Relaxed structures from a DFT study of a Si vacancy near the interface of SiO2 on Si(110)

They can include metastable forms and reference structures, such as a clean host or a free molecule. Learned potentials proposed many of the starting structures, and made any amorphous part.

A periodic cell (H6O73Si151, charge +1, net moment 1 μB), relaxed in r2SCAN:
230
Lattice="10.8886 0 0 0 11.5491 0 -0.1241 0.8352 31.0585" pbc="T T T"
Si 1.544 4.091 0.538
Si 1.525 0.32 0.601
Si 7.938 2.165 0.639
Si 7.974 6.085 0.626
Si 2.874 6.048 0.684
Si 1.448 7.903 0.663
Si 2.74 9.869 0.703
Si 2.927 2.199 0.779
Si 6.682 4.139 0.844
Si 6.71 8.043 0.849
Si 8.091 9.938 0.799
Si 6.645 0.213 0.853
Si 9.514 2.201 2.44
Si 0.039 4.117 2.435
Si 9.528 6.041 2.443
Si 0.023 0.298 2.482
Si 0.004 7.958 2.545
Si 9.554 9.908 2.619
Si 4.076 6.048 2.704
Si 4.002 9.885 2.695
Si 5.354 0.251 2.775
Si 4.065 2.21 2.801
Si 5.406 4.126 2.778
Si 5.396 7.998 2.769
Si 1.295 0.281 4.502
Si 8.187 2.197 4.453
Si 1.29 4.129 4.481
Si 8.191 6.043 4.451
Si 1.3 7.965 4.529
Si 6.823 0.271 4.585
Si 2.635 2.207 4.621
Si 6.838 4.123 4.594
Si 2.656 6.046 4.564
Si 6.831 7.971 4.601
Si 2.638 9.897 4.578
Si 8.184 9.899 4.555
Si 9.498 2.196 6.422
Si 10.847 4.127 6.436
Si 9.494 6.05 6.424
Si 5.419 0.277 6.48
Si 10.851 0.273 6.454
Si 4.05 2.203 6.498
Si 5.425 4.122 6.482
Si 4.052 6.043 6.471
Si 5.419 7.969 6.494
Si 10.851 7.968 6.467
Si 4.051 9.899 6.471
Si 9.502 9.896 6.494
Si 8.119 6.05 8.349
Si 1.331 0.27 8.384
Si 6.761 0.275 8.405
Si 2.688 2.199 8.414
Si 8.126 2.197 8.353
Si 1.325 4.123 8.377
Si 6.767 4.122 8.401
Si 2.693 6.045 8.4
Si 1.335 7.972 8.386
Si 6.757 7.971 8.429
Si 2.696 9.896 8.404
Si 8.117 9.897 8.403
Si 4.037 2.2 10.338
Si 9.488 2.194 10.281
Si 5.403 4.123 10.317
Si 10.841 4.127 10.307
Si 4.039 6.045 10.337
Si 9.488 6.054 10.264
Si -0.041 7.977 10.304
Si 4.042 9.894 10.343
Si 9.477 9.893 10.323
Si -0.042 11.814 10.312
Si 5.396 11.821 10.324
Si 5.4 7.97 10.364
Si 2.646 2.204 12.24
Si 8.115 2.185 12.203
Si 6.776 4.13 12.22
Si 8.135 6.054 12.189
Si 1.308 7.978 12.241
Si 6.754 11.812 12.239
Si 1.293 4.132 12.261
Si 2.661 6.053 12.253
Si 6.753 7.965 12.304
Si 2.677 9.89 12.27
Si 8.125 9.891 12.262
Si 1.311 11.812 12.252
Si 4.023 2.22 14.134
Si 9.491 2.168 14.115
Si 5.363 4.136 14.097
Si 9.517 6.068 14.088
Si 5.343 11.83 14.123
Si 10.824 4.09 14.207
Si 3.969 6.036 14.216
Si -0.023 7.992 14.189
Si 5.368 7.959 14.247
Si 4.015 9.891 14.227
Si 9.488 9.908 14.189
Si -0.009 11.821 14.207
Si 8.068 2.168 15.942
Si 7.998 6.035 15.869
Si 6.729 4.077 15.988
Si 6.682 11.85 16.029
Si 2.775 2.218 16.107
Si 1.324 7.965 16.135
Si 8.07 9.986 16.075
Si 1.397 11.857 16.126
Si 1.183 3.981 16.218
Si 2.582 5.931 16.165
Si 2.7 9.887 16.199
Si 6.682 8.039 16.258
Si 9.099 6.704 17.721
Si 10.718 8.33 17.933
Si 9.451 10.383 17.93
Si 5.589 4.091 18.014
Si 4.008 5.868 18.04
Si 5.442 11.786 18.022
Si 0.17 0.629 18.12
Si 4.168 2.204 18.053
Si 5.222 7.884 18.216
Si 4.001 9.95 18.204
Si 0.061 3.185 18.268
O 9.361 3.562 18.507
O 8.681 6.008 19.117
O 6.805 4.104 19.158
H 3.281 2.244 19.256
O 3.014 5.623 19.324
O 8.627 10.246 19.346
O 6.452 11.744 19.322
O 0.933 11.56 19.446
O 0.904 3.956 19.452
Si 8.359 4.427 19.455
O 6.062 7.623 19.622
O 3.183 10.254 19.611
Si 1.76 5.13 20.206
Si 0.227 7.911 20.218
Si 7.462 10.9 20.257
Si 1.805 10.59 20.412
O 0.837 6.427 20.498
O 1.131 9.152 20.744
H 9.809 7.988 20.885
O 8.739 4.181 20.983
O 6.726 9.696 21.038
Si 6.124 8.197 21.134
O 8.094 11.941 21.311
O 2.306 4.541 21.592
O 4.65 8.28 21.808
O 1.937 11.358 21.81
O 6.997 7.209 22.082
O 4.834 3.949 22.248
O 2.978 2.082 22.337
Si 3.254 3.662 22.539
Si 8.828 4.622 22.538
O 6.511 1.99 22.719
O 9.237 6.19 22.709
Si 7.641 0.848 22.8
Si 2.019 0.941 22.966
Si 6.045 3.449 23.222
O 9.959 3.725 23.237
O 7.349 4.407 23.178
Si 8.132 7.254 23.26
O 0.612 1.617 23.391
Si 4.462 8.358 23.422
O 8.436 8.848 23.458
O 6.991 11.135 23.532
O 8.919 1.344 23.619
O 3.243 9.325 23.802
Si 10.166 2.294 23.975
O 4.109 6.875 23.99
O 2.937 3.996 24.094
O 5.855 8.893 24.065
Si 7.251 9.705 24.206
O 2.644 11.805 24.294
O 0.797 10.053 24.644
O 5.428 3.409 24.73
H 0.383 9.192 24.727
O 7.86 6.768 24.796
Si 2.39 10.28 24.799
Si 3.97 3.809 25.34
Si 3.612 6.704 25.532
O 10.149 2.529 25.579
O 2.008 6.955 25.628
O 7.632 9.96 25.752
O 10.296 7.138 25.901
O 9.082 4.853 26.135
O 4.024 5.244 26.092
Si 8.823 6.445 26.067
H 6.655 0.721 26.255
O 3.429 2.658 26.321
O 2.881 10.045 26.326
O 4.372 7.855 26.359
Si 0.812 7.023 26.714
Si 9.487 3.416 26.762
Si 6.789 10.912 26.781
O 5.346 10.255 26.985
Si 4.089 9.277 27.082
O 8.152 2.775 27.428
O 8.129 7.028 27.401
O 1.432 1.304 27.541
Si 2.718 2.267 27.713
O 0.887 5.745 27.668
O 1.012 8.299 27.668
O 10.512 3.558 28.008
O 7.513 10.931 28.224
O 9.914 12.046 28.336
O 2.227 3.628 28.451
O 9.7 9.448 28.498
Si 0.836 4.442 28.598
O 3.86 8.881 28.636
O 3.762 1.457 28.65
O 7.396 4.943 28.702
Si 0.596 12.128 28.722
Si 7.468 3.345 28.784
Si 7.423 6.543 28.77
Si 0.375 9.187 28.842
O 5.946 2.83 28.869
O 5.913 7.129 28.857
O 1.147 10.612 28.899
Si 8.965 10.842 28.88
Si 4.771 7.981 29.635
Si 4.824 2.045 29.714
O 0.734 1.341 30.15
O 8.319 2.913 30.108
O 0.605 4.842 30.148
O 8.304 6.982 30.073
O 0.492 8.513 30.305
O 3.78 6.985 30.444
O 8.875 10.922 30.489
O 5.543 0.881 30.573
O 5.531 8.991 30.64
H 3.564 10.7 30.625
O 4.024 3.032 30.718
H 5.601 5.026 30.77

A periodic cell (H6O73Si151, charge +1, net moment 1 μB), relaxed in r2SCAN:
230
Lattice="10.8886 0 0 0 11.5491 0 -0.1241 0.8352 31.0585" pbc="T T T"
Si 1.545 4.086 0.542
Si 1.526 0.321 0.599
Si 7.937 2.169 0.642
Si 7.974 6.088 0.619
Si 2.873 6.046 0.684
Si 1.449 7.903 0.663
Si 2.74 9.87 0.705
Si 2.929 2.198 0.785
Si 6.681 4.143 0.843
Si 6.709 8.046 0.844
Si 8.091 9.942 0.795
Si 6.646 0.217 0.858
Si 9.511 2.206 2.445
Si 0.036 4.121 2.437
Si 9.524 6.045 2.442
Si 0.02 0.302 2.479
Si 0.001 7.962 2.544
Si 9.55 9.913 2.619
Si 4.072 6.052 2.707
Si 4 9.889 2.698
Si 5.353 0.254 2.781
Si 4.064 2.213 2.808
Si 5.404 4.131 2.778
Si 5.394 8.002 2.766
Si 1.29 0.289 4.503
Si 8.182 2.204 4.458
Si 1.284 4.136 4.485
Si 8.186 6.05 4.451
Si 1.293 7.972 4.531
Si 6.817 0.278 4.593
Si 2.63 2.214 4.626
Si 6.832 4.13 4.597
Si 2.65 6.054 4.566
Si 6.825 7.978 4.602
Si 2.632 9.904 4.581
Si 8.179 9.906 4.557
Si 9.49 2.206 6.429
Si 10.839 4.136 6.441
Si 9.486 6.06 6.427
Si 5.409 0.287 6.488
Si 10.844 0.283 6.455
Si 4.04 2.213 6.508
Si 5.416 4.132 6.484
Si 4.042 6.053 6.475
Si 5.41 7.979 6.494
Si 10.843 7.979 6.471
Si 4.042 9.909 6.477
Si 9.493 9.907 6.498
Si 1.319 0.283 8.389
Si 6.749 0.289 8.415
Si 2.677 2.211 8.427
Si 8.116 2.209 8.36
Si 1.313 4.135 8.385
Si 6.756 4.134 8.403
Si 2.68 6.058 8.405
Si 8.108 6.063 8.352
Si 1.322 7.986 8.394
Si 6.746 7.984 8.43
Si 2.685 9.91 8.409
Si 8.105 9.91 8.407
Si 5.386 0.289 10.338
Si 10.832 0.279 10.317
Si 9.473 2.208 10.291
Si 5.39 4.137 10.318
Si 10.826 4.14 10.314
Si 4.027 6.06 10.341
Si 9.473 6.068 10.27
Si 10.829 7.995 10.313
Si 4.029 9.912 10.35
Si 9.457 9.912 10.332
Si 4.023 2.215 10.358
Si 5.386 7.987 10.362
Si 8.104 2.204 12.218
Si 6.755 4.143 12.224
Si 8.112 6.073 12.19
Si 1.296 7.999 12.246
Si 2.629 2.22 12.265
Si 1.277 4.149 12.268
Si 2.641 6.07 12.253
Si 6.734 7.982 12.303
Si 2.667 9.912 12.279
Si 8.104 9.912 12.275
Si 1.294 11.829 12.258
Si 6.73 11.841 12.266
Si 9.481 2.194 14.135
Si 5.322 4.153 14.087
Si 9.499 6.091 14.083
Si 3.96 2.251 14.199
Si 10.809 4.124 14.215
Si 3.939 6.053 14.217
Si -0.026 8.005 14.199
Si 5.344 7.97 14.239
Si 4.015 9.914 14.231
Si 9.48 9.918 14.195
Si -0.025 11.838 14.214
Si 5.32 11.869 14.163
Si 7.99 6.057 15.869
Si 8.044 2.213 15.952
Si 6.698 4.11 15.962
Si 1.345 7.987 16.138
Si 8.042 9.965 16.063
Si 1.391 11.86 16.125
Si 6.688 11.867 16.058
Si 2.695 2.279 16.199
Si 2.589 5.947 16.189
Si 6.655 8.036 16.231
Si 2.712 9.909 16.203
Si 1.091 4.08 16.272
Si 9.146 6.679 17.712
Si 9.39 10.229 17.945
Si 5.655 4.081 18.03
Si 10.764 8.271 17.964
Si 5.436 11.796 18.042
Si 4.174 2.229 18.096
Si 4.038 5.865 18.071
Si 0.128 11.931 18.097
Si 5.237 7.887 18.207
Si 4.015 9.945 18.212
O 10.579 1.928 18.415
Si 10.66 3.559 18.36
O 6.995 4.002 19.037
O 8.716 6.019 19.122
H 3.332 2.281 19.329
O 6.441 11.743 19.346
Si 8.551 4.385 19.37
O 3.026 5.679 19.352
O 8.547 10.142 19.352
O 0.947 11.417 19.402
O 0.847 4.117 19.468
O 6.084 7.636 19.612
O 3.224 10.206 19.643
Si 1.779 5.194 20.252
Si 0.241 7.925 20.279
Si 7.432 10.865 20.272
Si 1.843 10.551 20.432
O 0.884 6.482 20.631
O 1.158 9.14 20.823
O 8.83 4.14 20.937
H 9.801 8.021 20.896
Si 6.112 8.177 21.136
O 6.667 9.697 21.08
O 8.111 11.894 21.309
O 2.34 4.523 21.591
O 4.632 8.22 21.801
O 1.957 11.388 21.788
O 6.997 7.19 22.074
O 4.87 3.939 22.234
O 3.022 2.076 22.357
Si 3.293 3.657 22.542
Si 8.874 4.6 22.492
O 6.53 1.962 22.711
O 9.25 6.177 22.667
Si 7.669 0.826 22.794
Si 2.048 0.941 22.969
O 7.39 4.377 23.12
Si 6.081 3.431 23.202
O 9.999 3.729 23.235
Si 8.142 7.226 23.241
O 0.648 1.622 23.406
Si 4.457 8.329 23.414
O 8.439 8.821 23.451
O 8.953 1.345 23.587
O 7.03 11.125 23.553
O 3.233 9.292 23.789
Si 10.192 2.294 23.969
O 4.118 6.85 24.001
O 5.849 8.886 24.04
O 2.982 4 24.095
Si 7.255 9.678 24.201
O 2.667 11.779 24.285
O 0.799 10.047 24.637
O 5.472 3.409 24.716
H 0.376 9.19 24.723
O 7.878 6.732 24.776
Si 2.395 10.258 24.789
Si 4.015 3.801 25.338
Si 3.632 6.685 25.545
O 10.15 2.516 25.575
O 2.027 6.926 25.649
O 7.622 9.909 25.755
O 10.306 7.127 25.895
O 9.095 4.841 26.142
O 4.063 5.229 26.105
Si 8.834 6.431 26.059
H 6.675 12.241 26.228
O 3.467 2.646 26.315
O 2.887 10.023 26.315
O 4.391 7.845 26.359
Si 0.817 7.013 26.718
Si 9.494 3.401 26.763
Si 6.796 10.889 26.773
O 5.346 10.252 26.997
Si 4.095 9.265 27.081
O 8.157 2.766 27.432
O 8.129 7.02 27.388
O 1.449 1.301 27.531
Si 2.736 2.265 27.701
O 0.87 5.744 27.685
O 1.015 8.297 27.662
O 10.524 3.537 28.006
O 7.526 10.929 28.213
O 9.926 12.046 28.331
O 2.24 3.631 28.428
O 9.708 9.448 28.499
Si 0.841 4.428 28.597
O 3.857 8.867 28.633
O 3.769 1.457 28.652
O 7.404 4.94 28.701
Si 0.61 12.128 28.713
Si 7.474 3.342 28.786
Si 7.428 6.54 28.761
Si 0.383 9.186 28.838
O 5.95 2.831 28.875
O 5.916 7.124 28.854
O 1.158 10.611 28.892
Si 8.973 10.844 28.876
Si 4.773 7.975 29.634
Si 4.827 2.047 29.718
O 0.748 1.342 30.141
O 8.323 2.913 30.112
O 8.306 6.984 30.067
O 0.613 4.818 30.15
O 0.5 8.513 30.301
O 3.784 6.98 30.448
O 8.874 10.931 30.484
O 5.543 0.883 30.579
O 5.531 8.991 30.634
H 3.566 10.7 30.628
O 4.024 3.033 30.72
H 5.6 5.027 30.768

A periodic cell (H6O73Si151, charge +2), relaxed in r2SCAN:
230
Lattice="10.8886 0 0 0 11.5491 0 -0.1241 0.8352 31.0585" pbc="T T T"
Si 1.549 4.088 0.533
Si 1.529 0.318 0.595
Si 7.943 2.162 0.638
Si 7.981 6.084 0.619
Si 2.881 6.044 0.68
Si 1.453 7.901 0.659
Si 2.747 9.866 0.696
Si 2.934 2.196 0.775
Si 6.688 4.139 0.841
Si 6.714 8.043 0.844
Si 8.098 9.937 0.794
Si 6.648 0.213 0.852
Si 9.518 2.201 2.442
Si 0.044 4.114 2.433
Si 9.533 6.041 2.441
Si 0.03 0.296 2.479
Si 0.011 7.956 2.543
Si 9.559 9.909 2.617
Si 4.081 6.047 2.702
Si 4.005 9.885 2.691
Si 5.357 0.248 2.775
Si 4.069 2.21 2.8
Si 5.414 4.123 2.776
Si 5.402 7.995 2.768
Si 8.197 6.043 4.447
Si 1.299 0.284 4.5
Si 8.19 2.197 4.454
Si 1.292 4.131 4.479
Si 1.304 7.967 4.527
Si 6.826 0.274 4.585
Si 2.641 2.206 4.62
Si 6.841 4.126 4.596
Si 2.662 6.044 4.562
Si 6.834 7.973 4.601
Si 2.642 9.897 4.575
Si 8.189 9.899 4.551
Si 9.501 2.2 6.43
Si 10.849 4.129 6.435
Si 9.496 6.056 6.423
Si 5.422 0.278 6.478
Si 10.855 0.276 6.451
Si 4.053 2.207 6.5
Si 5.429 4.123 6.482
Si 4.053 6.046 6.471
Si 5.421 7.971 6.492
Si 10.854 7.971 6.463
Si 4.054 9.903 6.471
Si 9.504 9.902 6.492
Si 8.122 6.057 8.348
Si 1.332 0.278 8.384
Si 6.764 0.281 8.407
Si 2.689 2.204 8.412
Si 8.124 2.202 8.362
Si 1.325 4.129 8.378
Si 6.769 4.13 8.403
Si 2.692 6.05 8.398
Si 1.336 7.98 8.386
Si 6.756 7.978 8.429
Si 2.697 9.903 8.401
Si 8.121 9.898 8.401
Si 5.392 0.279 10.318
Si 4.036 2.21 10.342
Si 9.494 2.204 10.295
Si 5.399 4.132 10.313
Si 10.841 4.137 10.309
Si 4.037 6.056 10.338
Si 9.489 6.067 10.264
Si -0.036 7.985 10.305
Si 4.038 9.903 10.344
Si 9.477 9.901 10.326
Si -0.04 11.819 10.314
Si 5.399 7.979 10.362
Si 2.641 2.213 12.241
Si 8.093 2.197 12.21
Si 6.776 4.152 12.221
Si 8.137 6.073 12.187
Si 1.308 7.992 12.247
Si 6.75 11.818 12.239
Si 1.292 4.145 12.263
Si 2.661 6.062 12.251
Si 6.747 7.977 12.303
Si 2.677 9.903 12.271
Si 8.125 9.898 12.261
Si 1.307 11.823 12.257
Si 4.013 2.232 14.14
Si 9.519 2.184 14.127
Si 5.342 4.151 14.077
Si 9.512 6.088 14.089
Si 5.33 11.844 14.11
Si 10.829 4.12 14.213
Si 3.956 6.055 14.221
Si -0.021 8.005 14.195
Si 5.364 7.97 14.245
Si 4.01 9.898 14.234
Si 9.48 9.914 14.192
Si -0.005 11.815 14.22
Si 7.923 2.205 15.781
Si 7.996 6.074 15.87
Si 6.691 4.143 15.998
Si 6.661 11.84 16.047
Si 2.771 2.227 16.115
Si 1.32 7.973 16.145
Si 8.07 9.988 16.079
Si 1.406 11.858 16.135
Si 1.179 3.99 16.225
Si 2.576 5.94 16.172
Si 2.704 9.89 16.21
Si 6.662 8.055 16.26
Si 9.114 6.701 17.731
Si 10.723 8.332 17.95
Si 9.447 10.378 17.938
Si 5.568 4.1 18.038
Si 5.428 11.796 18.048
Si 0.178 0.622 18.129
Si 4.155 2.211 18.067
Si 3.99 5.879 18.054
Si 5.217 7.887 18.23
Si 3.998 9.95 18.221
Si 0.049 3.175 18.271
O 9.33 3.514 18.469
O 8.71 5.974 19.11
O 6.801 4.105 19.155
H 3.264 2.256 19.265
O 2.979 5.623 19.318
O 6.463 11.752 19.321
Si 8.362 4.398 19.45
O 8.626 10.247 19.35
O 0.867 3.963 19.454
O 0.923 11.542 19.451
O 6.071 7.619 19.621
O 3.176 10.254 19.619
Si 1.738 5.125 20.218
Si 0.218 7.908 20.241
Si 7.463 10.901 20.267
Si 1.8 10.582 20.429
O 0.818 6.422 20.517
O 1.132 9.142 20.757
H 9.793 7.996 20.889
O 8.758 4.15 20.97
O 6.716 9.696 21.03
Si 6.124 8.192 21.138
O 8.098 11.94 21.316
O 2.299 4.523 21.587
O 4.648 8.271 21.803
O 1.93 11.356 21.818
O 7.002 7.203 22.075
O 4.83 3.939 22.238
O 2.978 2.072 22.337
Si 3.252 3.651 22.541
Si 8.831 4.609 22.528
O 6.508 1.981 22.718
O 9.237 6.179 22.686
Si 7.641 0.843 22.81
Si 2.018 0.938 22.977
Si 6.042 3.443 23.214
O 9.958 3.719 23.239
O 7.345 4.401 23.151
Si 8.138 7.243 23.254
O 0.611 1.615 23.394
Si 4.463 8.351 23.421
O 8.441 8.837 23.453
O 6.995 11.123 23.53
O 8.917 1.341 23.627
O 3.248 9.323 23.798
Si 10.166 2.289 23.982
O 4.109 6.869 23.988
O 2.938 3.99 24.093
O 5.861 8.88 24.055
Si 7.255 9.693 24.205
O 2.645 11.799 24.3
O 0.798 10.045 24.636
O 5.431 3.411 24.723
H 0.38 9.187 24.737
O 7.871 6.751 24.787
Si 2.39 10.271 24.799
Si 3.974 3.806 25.339
Si 3.617 6.7 25.532
O 10.156 2.523 25.584
O 2.014 6.954 25.63
O 7.633 9.946 25.751
O 10.302 7.133 25.9
O 9.089 4.846 26.139
O 4.027 5.24 26.092
Si 8.831 6.437 26.064
H 6.667 0.714 26.248
O 3.438 2.653 26.32
O 2.879 10.033 26.326
O 4.381 7.851 26.356
Si 0.817 7.017 26.713
Si 9.493 3.41 26.766
Si 6.792 10.905 26.777
O 5.345 10.255 26.981
Si 4.093 9.272 27.078
O 8.158 2.769 27.43
O 8.132 7.023 27.396
O 1.44 1.296 27.54
Si 2.725 2.261 27.71
O 0.893 5.737 27.665
O 1.014 8.291 27.672
O 10.517 3.55 28.013
O 7.515 10.925 28.221
O 9.918 12.041 28.332
O 2.233 3.62 28.454
O 9.702 9.441 28.503
Si 0.843 4.435 28.595
O 3.865 8.876 28.634
O 3.768 1.452 28.652
O 7.406 4.94 28.712
Si 0.6 12.122 28.718
Si 7.476 3.341 28.785
Si 7.43 6.54 28.765
Si 0.377 9.181 28.842
O 5.954 2.827 28.874
O 5.919 7.123 28.858
O 1.15 10.606 28.905
Si 8.967 10.838 28.875
Si 4.777 7.977 29.63
Si 4.83 2.04 29.712
O 0.736 1.336 30.148
O 8.326 2.908 30.112
O 0.612 4.838 30.147
O 8.309 6.985 30.071
O 0.494 8.506 30.308
O 3.787 6.982 30.444
O 8.877 10.927 30.486
O 5.546 0.876 30.576
O 5.534 8.986 30.641
H 3.574 10.698 30.621
O 4.034 3.027 30.721
H 5.601 5.02 30.771

A periodic cell (H6O73Si151, charge +2), relaxed in r2SCAN:
230
Lattice="10.8886 0 0 0 11.5491 0 -0.1241 0.8352 31.0585" pbc="T T T"
Si 1.55 4.082 0.536
Si 1.531 0.317 0.591
Si 7.944 2.164 0.638
Si 7.981 6.084 0.616
Si 2.881 6.041 0.679
Si 1.454 7.9 0.658
Si 2.748 9.865 0.697
Si 2.938 2.193 0.781
Si 6.686 4.141 0.84
Si 6.714 8.045 0.841
Si 8.099 9.939 0.79
Si 6.649 0.214 0.855
Si 9.515 2.203 2.444
Si 0.042 4.114 2.434
Si 9.53 6.043 2.441
Si 0.028 0.297 2.475
Si 0.009 7.957 2.542
Si 9.556 9.911 2.617
Si 4.078 6.048 2.703
Si 4.003 9.886 2.693
Si 5.357 0.248 2.779
Si 4.069 2.211 2.807
Si 5.412 4.124 2.776
Si 5.4 7.995 2.765
Si 8.193 6.046 4.448
Si 1.294 0.287 4.499
Si 8.185 2.2 4.455
Si 1.288 4.135 4.483
Si 1.299 7.97 4.529
Si 6.821 0.276 4.591
Si 2.637 2.208 4.625
Si 6.836 4.13 4.598
Si 2.658 6.047 4.563
Si 6.829 7.976 4.602
Si 2.638 9.9 4.577
Si 8.185 9.901 4.552
Si 9.494 2.205 6.431
Si 10.844 4.132 6.438
Si 9.49 6.06 6.426
Si 5.415 0.282 6.485
Si 10.849 0.28 6.451
Si 4.045 2.211 6.51
Si 5.421 4.127 6.483
Si 4.045 6.051 6.475
Si 5.414 7.975 6.493
Si 10.848 7.975 6.466
Si 4.046 9.907 6.475
Si 9.498 9.907 6.495
Si 8.114 6.062 8.35
Si 1.322 0.284 8.388
Si 6.754 0.287 8.416
Si 2.68 2.21 8.425
Si 8.115 2.207 8.362
Si 1.315 4.136 8.385
Si 6.76 4.135 8.404
Si 2.682 6.057 8.403
Si 1.323 7.988 8.393
Si 6.748 7.984 8.429
Si 2.687 9.909 8.404
Si 8.113 9.904 8.405
Si 5.383 0.288 10.33
Si 10.837 0.277 10.316
Si 9.481 2.21 10.297
Si 5.388 4.138 10.313
Si 10.829 4.142 10.315
Si 4.028 6.063 10.341
Si 9.476 6.072 10.269
Si 10.837 7.993 10.314
Si 4.029 9.912 10.347
Si 9.46 9.912 10.335
Si 4.024 2.217 10.36
Si 5.388 7.988 10.36
Si 8.086 2.208 12.213
Si 6.757 4.156 12.224
Si 8.115 6.082 12.188
Si 2.628 2.22 12.264
Si 1.278 4.152 12.27
Si 2.648 6.065 12.253
Si 1.301 8 12.251
Si 6.73 7.987 12.302
Si 2.668 9.914 12.275
Si 8.104 9.912 12.274
Si 1.295 11.829 12.259
Si 6.727 11.84 12.263
Si 9.51 2.198 14.131
Si 5.315 4.151 14.075
Si 9.496 6.1 14.083
Si 5.306 11.872 14.145
Si 3.952 2.254 14.207
Si 10.815 4.143 14.219
Si 3.938 6.058 14.225
Si -0.023 8.008 14.201
Si 5.344 7.972 14.24
Si 4.009 9.911 14.233
Si 9.475 9.917 14.195
Si -0.018 11.825 14.218
Si 7.929 2.207 15.796
Si 7.993 6.077 15.87
Si 6.685 4.143 15.976
Si 1.344 7.993 16.141
Si 8.044 9.954 16.066
Si 6.666 11.84 16.066
Si 1.392 11.862 16.134
Si 2.689 2.286 16.209
Si 2.588 5.954 16.193
Si 6.639 8.04 16.237
Si 2.711 9.912 16.206
Si 1.09 4.089 16.279
Si 9.146 6.685 17.721
Si 5.644 4.083 18.047
Si 10.768 8.269 17.97
Si 9.386 10.221 17.952
Si 4.165 2.233 18.107
Si 4.029 5.869 18.081
Si 5.423 11.8 18.061
Si 0.111 11.936 18.096
Si 5.229 7.889 18.224
Si 4.004 9.947 18.222
O 10.52 1.934 18.359
Si 10.644 3.566 18.366
O 6.992 4.004 19.036
O 8.701 6.03 19.125
H 3.324 2.289 19.339
O 3.01 5.662 19.347
O 6.453 11.747 19.338
Si 8.543 4.397 19.383
O 8.544 10.136 19.356
O 0.923 11.449 19.413
O 0.837 4.101 19.474
O 6.081 7.635 19.617
O 3.194 10.22 19.634
Si 1.77 5.183 20.261
Si 0.234 7.923 20.29
Si 7.432 10.866 20.28
Si 1.82 10.566 20.438
O 0.878 6.478 20.627
O 1.137 9.152 20.817
O 8.829 4.149 20.942
H 9.789 8.012 20.893
Si 6.108 8.178 21.146
O 6.654 9.702 21.074
O 8.114 11.896 21.309
O 2.335 4.514 21.595
O 4.627 8.219 21.802
O 1.948 11.394 21.792
O 7 7.194 22.075
O 4.87 3.942 22.233
O 3.03 2.073 22.358
Si 3.295 3.654 22.548
Si 8.873 4.608 22.503
O 6.539 1.971 22.705
O 9.252 6.185 22.668
Si 7.672 0.831 22.797
Si 2.051 0.946 22.978
O 7.387 4.388 23.121
Si 6.082 3.436 23.202
O 9.996 3.732 23.238
Si 8.143 7.232 23.246
O 0.654 1.633 23.406
Si 4.453 8.33 23.419
O 8.437 8.828 23.45
O 8.961 1.343 23.586
O 7.027 11.13 23.55
O 3.228 9.292 23.789
Si 10.195 2.296 23.972
O 4.122 6.85 24.003
O 5.847 8.891 24.035
O 2.983 3.999 24.099
Si 7.252 9.685 24.202
O 2.668 11.779 24.29
O 0.796 10.051 24.639
O 5.474 3.408 24.715
H 0.368 9.198 24.737
O 7.882 6.736 24.779
Si 2.391 10.257 24.792
Si 4.019 3.801 25.342
Si 3.638 6.684 25.549
O 10.155 2.515 25.577
O 2.034 6.926 25.652
O 7.617 9.915 25.756
O 10.312 7.125 25.896
O 9.098 4.84 26.143
O 4.069 5.229 26.108
Si 8.84 6.43 26.059
H 6.675 12.248 26.235
O 3.473 2.644 26.317
O 2.883 10.018 26.318
O 4.398 7.847 26.36
Si 0.823 7.009 26.718
Si 9.498 3.401 26.763
Si 6.793 10.894 26.776
O 5.341 10.26 26.999
Si 4.096 9.266 27.08
O 8.161 2.765 27.432
O 8.137 7.018 27.39
O 1.454 1.295 27.53
Si 2.74 2.26 27.7
O 0.876 5.739 27.685
O 1.018 8.29 27.668
O 10.526 3.532 28.009
O 7.524 10.926 28.216
O 9.93 12.042 28.328
O 2.243 3.623 28.434
O 9.709 9.444 28.503
Si 0.846 4.423 28.594
O 3.86 8.866 28.634
O 3.772 1.452 28.655
O 7.41 4.938 28.711
Si 0.613 12.123 28.709
Si 7.48 3.34 28.785
Si 7.434 6.538 28.76
Si 0.384 9.181 28.838
O 5.957 2.827 28.878
O 5.923 7.122 28.857
O 1.16 10.606 28.899
Si 8.975 10.842 28.871
Si 4.777 7.972 29.629
Si 4.833 2.041 29.715
O 0.75 1.337 30.14
O 8.33 2.909 30.114
O 8.311 6.985 30.068
O 0.617 4.812 30.151
O 0.5 8.508 30.304
O 3.791 6.976 30.448
O 8.88 10.933 30.483
O 5.546 0.877 30.58
O 5.533 8.985 30.637
H 3.576 10.698 30.623
O 4.034 3.028 30.723
H 5.601 5.019 30.77
